Relaxed structures: Pnnm OsSb2(010) on P43212 SiO2(100)

7 cells of OsSb2(010) on 2 of SiO2(100), with [10-2] along [001]; the film is strained by +1.2% and −4.9% in the plane and +1.9% along its normal. The learned potential PET-MAD placed the film on the substrate, for up to three pairs of terminations. DFT then relaxed up to 6 Å on each side of the interface, with the rest of the substrate held and the rest of the film rigid, and the same atoms of each slab alone.

The interface (O120Os49Sb98Si60), relaxed in r2SCAN+rVV10:
327
Lattice="0 8.595 0 -15.0357 0 0 0 0 57.6" pbc="T T F"
O -12.688 1.665 7.147
O -5.17 1.665 7.147
O -14.626 5.313 8.421
O -7.108 5.313 8.421
Si -12.382 2.172 8.562
Si -4.864 2.172 8.562
O -11.041 3.246 8.671
O -3.523 3.246 8.671
O -13.53 2.927 9.453
O -6.012 2.927 9.453
Si -9.962 3.916 9.539
Si -2.445 3.916 9.539
Si -14.521 4.219 9.478
Si -7.003 4.219 9.478
O -11.861 1.014 9.674
O -4.343 1.014 9.674
O -8.508 3.381 9.686
O -0.99 3.381 9.686
O -10.413 5.135 10.435
O -2.895 5.135 10.435
O -14.021 8.225 10.593
O -6.503 8.225 10.593
Si -12.454 0.146 10.856
Si -4.937 0.146 10.856
O -14.275 4.821 11.01
O -6.758 4.821 11.01
O -8.961 7.225 11.045
O -1.443 7.225 11.045
O -11.615 7.376 11.037
O -4.097 7.376 11.037
Si -7.955 8.412 11.095
Si -0.437 8.412 11.095
Si -10.379 6.44 11.373
Si -2.861 6.44 11.373
O -8.456 1.168 11.693
O -0.938 1.168 11.693
O -12.5 0.898 12.288
O -4.983 0.898 12.288
Si -14.183 4.331 12.504
Si -6.665 4.331 12.504
O -10.428 2.451 12.821
O -2.91 2.451 12.821
O -12.859 3.458 12.854
O -8.011 3.511 12.918
O -5.341 3.458 12.854
O -0.493 3.511 12.918
O -10.361 6.046 12.922
O -2.843 6.046 12.922
Si -8.855 2.167 12.96
Si -1.337 2.167 12.96
Si -11.995 2.143 13.179
Si -4.477 2.143 13.179
O -14.138 5.668 13.401
O -6.62 5.668 13.401
O -8.46 1.347 14.268
O -0.942 1.347 14.268
Si -10.635 6.446 14.473
Si -3.117 6.446 14.473
O -12.157 1.724 14.722
O -4.639 1.724 14.722
Si -13.717 6.456 14.732
Si -6.199 6.456 14.732
O -12.167 6.871 14.712
O -4.649 6.871 14.712
O -14.6 7.793 14.774
O -7.082 7.793 14.774
O -9.73 7.718 14.856
O -2.212 7.718 14.856
Si -8.418 0.01 15.151
Si -0.9 0.01 15.151
O -10.253 5.174 15.378
O -2.735 5.174 15.378
O -14.011 5.569 16.044
O -6.494 5.569 16.044
Si -12.177 2.139 16.272
Si -4.659 2.139 16.272
O -13.489 3.026 16.566
O -10.841 2.951 16.648
O -5.971 3.026 16.566
O -3.323 2.951 16.648
O -8.398 0.425 16.701
O -0.88 0.425 16.701
O -8.408 3.872 16.71
O -0.89 3.872 16.71
Si -9.958 4.288 16.69
Si -2.44 4.288 16.69
Si -14.394 4.298 16.949
Si -6.876 4.298 16.949
O -12.219 0.802 17.155
O -4.701 0.802 17.155
O -10.334 5.1 18.027
O -2.817 5.1 18.027
Si -8.159 0 18.232
Si -0.642 0 18.232
O -14.155 4.723 18.48
O -6.638 4.723 18.48
O -11.713 7.248 18.533
O -4.195 7.248 18.533
O -14.146 8.17 18.471
O -6.628 8.17 18.471
Si -12.596 8.585 18.491
Si -5.078 8.585 18.491
O -9.065 7.323 18.615
O -1.547 7.323 18.615
Si -10.376 6.437 18.91
Si -2.858 6.437 18.91
O -8.542 1.272 19.137
O -1.024 1.272 19.137
O -12.301 0.877 19.803
O -4.783 0.877 19.803
Si -14.135 4.307 20.031
Si -6.617 4.307 20.031
O -12.823 3.421 20.325
O -5.306 3.421 20.325
Si -8.837 2.158 20.449
Si -1.319 2.158 20.449
O -7.954 3.495 20.407
O -0.436 3.495 20.407
O -10.387 2.574 20.469
O -2.869 2.574 20.469
O -10.396 6.021 20.46
O -2.878 6.021 20.46
Si -11.918 2.149 20.708
Si -4.401 2.149 20.708
O -14.093 5.644 20.913
O -6.575 5.644 20.913
O -8.453 1.224 21.691
O -0.969 1.302 21.736
Si -10.464 6.251 22.037
Si -2.912 6.25 22.028
O -14.347 7.921 22.01
O -4.708 1.683 22.246
Si -13.645 6.477 22.236
O -12.222 1.862 22.299
Si -6.082 6.35 22.31
O -6.865 7.766 22.265
O -12.03 6.53 22.397
O -4.473 6.529 22.398
O -1.983 7.525 22.389
O -2.252 4.858 22.531
O -9.544 7.519 22.477
Si -0.72 8.536 22.537
O -9.818 4.859 22.575
Si -8.259 8.514 22.606
O -14.327 5.933 23.608
O -6.551 5.555 23.651
Si -4.556 2.057 23.832
Si -12.234 2.41 23.851
O -3.05 2.668 23.907
O -0.59 0.437 24.047
O -13.243 3.686 24.025
Si -2.315 4.094 23.958
O -8.133 0.541 24.08
O -10.702 2.893 24.146
Si -9.834 4.25 24.081
O -5.766 3.113 24.159
O -8.329 3.946 24.629
O -0.809 3.955 24.554
Si -14.382 4.673 24.636
Si -6.733 4.302 24.673
O -3.317 5.064 24.755
O -10.637 5.426 24.836
O -4.661 0.882 24.926
O -12.739 1.371 24.958
O -1.535 6.96 25.36
O -11.517 7.885 25.53
Si -0.601 8.296 25.465
Si -8.12 0.033 25.593
O -8.949 7.213 25.679
Si -10.508 6.677 25.839
O -4.191 7.136 25.826
Si -2.895 6.17 25.853
O -14.103 7.932 25.873
O -6.603 8.274 26.086
Si -12.727 0.237 26.175
Si -4.936 8.522 26.281
O -8.848 1.154 26.505
O -1.224 0.683 26.571
O -2.531 5.266 27.106
Sb -5.968 4.655 27.324
O -10.831 6.046 27.255
Sb -14.313 5.533 27.414
Sb -3.652 2.557 27.592
Sb -12.141 3.376 27.598
Sb -9.96 0.89 28.149
Sb -7.839 7.044 28.237
Sb -1.763 8.32 28.25
Os -4.222 0.246 28.612
Os -12.466 0.922 28.554
Os -1.52 5.795 28.825
Os -6.102 2.49 28.876
Os -14.524 3.336 28.891
Os -8.2 4.674 28.924
Os -10.313 7.045 28.935
Sb -4.04 6.29 29.609
Sb -12.846 7.099 29.606
Sb -14.88 0.991 29.811
Sb -2.022 3.476 29.764
Sb -10.693 4.606 29.792
Sb -6.343 0.057 29.908
Sb -8.433 2.342 29.958
Sb -3.163 0.468 31.237
Sb -11.755 1.627 31.183
Sb -5.247 2.977 31.202
Sb -13.851 4.081 31.216
Sb -0.936 6.518 31.212
Sb -7.407 5.364 31.253
Sb -9.618 7.785 31.289
Os -4.95 5.383 32.127
Os -0.692 0.359 32.209
Os -9.307 1.615 32.243
Os -2.819 2.865 32.204
Os -11.409 4.036 32.221
Os -13.54 6.512 32.182
Os -7.145 7.788 32.219
Sb -13.273 0.363 33.186
Sb -6.829 1.591 33.186
Sb -0.385 2.818 33.186
Sb -8.977 4.046 33.186
Sb -2.533 5.274 33.186
Sb -11.124 6.502 33.186
Sb -4.681 7.73 33.186
Sb -10.049 0.977 34.63
Sb -3.605 2.205 34.63
Sb -12.197 3.433 34.63
Sb -5.753 4.66 34.63
Sb -14.345 5.888 34.63
Sb -7.901 7.116 34.63
Sb -1.457 8.344 34.63
Os -12.498 1.003 35.615
Os -6.054 2.231 35.615
Os -14.646 3.458 35.615
Os -8.202 4.686 35.615
Os -1.758 5.914 35.615
Os -10.35 7.142 35.615
Os -3.906 8.37 35.615
Sb -14.947 1.036 36.603
Sb -8.503 2.264 36.603
Sb -2.059 3.492 36.603
Sb -10.651 4.72 36.603
Sb -4.207 5.947 36.603
Sb -12.799 7.175 36.603
Sb -6.355 8.403 36.603
Sb -3.134 0.423 38.044
Sb -11.726 1.651 38.044
Sb -5.282 2.879 38.044
Sb -13.874 4.107 38.044
Sb -7.43 5.335 38.044
Sb -0.987 6.563 38.044
Sb -9.578 7.791 38.044
Os -0.685 0.39 39.032
Os -9.277 1.618 39.032
Os -2.833 2.846 39.032
Os -11.425 4.074 39.032
Os -4.981 5.302 39.032
Os -13.572 6.53 39.032
Os -7.129 7.757 39.032
Sb -13.273 0.363 40.018
Sb -6.829 1.591 40.018
Sb -0.385 2.818 40.018
Sb -8.977 4.046 40.018
Sb -2.533 5.274 40.018
Sb -11.124 6.502 40.018
Sb -4.681 7.73 40.018
Sb -10.049 0.977 41.462
Sb -3.605 2.205 41.462
Sb -12.197 3.433 41.462
Sb -5.753 4.66 41.462
Sb -14.345 5.888 41.462
Sb -7.901 7.116 41.462
Sb -1.457 8.344 41.462
Os -12.498 1.003 42.447
Os -6.054 2.231 42.447
Os -14.646 3.458 42.447
Os -8.202 4.686 42.447
Os -1.758 5.914 42.447
Os -10.35 7.142 42.447
Os -3.906 8.37 42.447
Sb -14.947 1.036 43.435
Sb -8.503 2.264 43.435
Sb -2.059 3.492 43.435
Sb -10.651 4.72 43.435
Sb -4.207 5.947 43.435
Sb -12.799 7.175 43.435
Sb -6.355 8.403 43.435
Sb -3.134 0.423 44.876
Sb -11.726 1.651 44.876
Sb -5.282 2.879 44.876
Sb -13.874 4.107 44.876
Sb -7.43 5.335 44.876
Sb -0.987 6.563 44.876
Sb -9.578 7.791 44.876
Os -0.693 0.379 45.866
Os -9.285 1.607 45.866
Os -2.841 2.835 45.866
Os -11.433 4.062 45.866
Os -4.989 5.29 45.866
Os -13.581 6.518 45.866
Os -7.137 7.746 45.866
Sb -13.283 0.347 46.817
Sb -6.839 1.575 46.817
Sb -0.395 2.803 46.817
Sb -8.987 4.031 46.817
Sb -2.543 5.259 46.817
Sb -11.135 6.487 46.817
Sb -4.691 7.715 46.817
Sb -10.033 0.977 48.373
Sb -3.589 2.205 48.373
Sb -12.181 3.433 48.373
Sb -5.737 4.66 48.373
Sb -14.329 5.888 48.373
Sb -7.885 7.116 48.373
Sb -1.441 8.344 48.373
Os -12.563 0.943 49.134
Os -6.119 2.171 49.134
Os -14.711 3.399 49.134
Os -8.267 4.626 49.134
Os -1.823 5.854 49.134
Os -10.415 7.082 49.134
Os -3.971 8.31 49.134
Sb -14.893 1.075 50.438
Sb -8.449 2.303 50.438
Sb -2.005 3.53 50.438
Sb -10.597 4.758 50.438
Sb -4.153 5.986 50.438
Sb -12.745 7.214 50.438
Sb -6.301 8.442 50.438
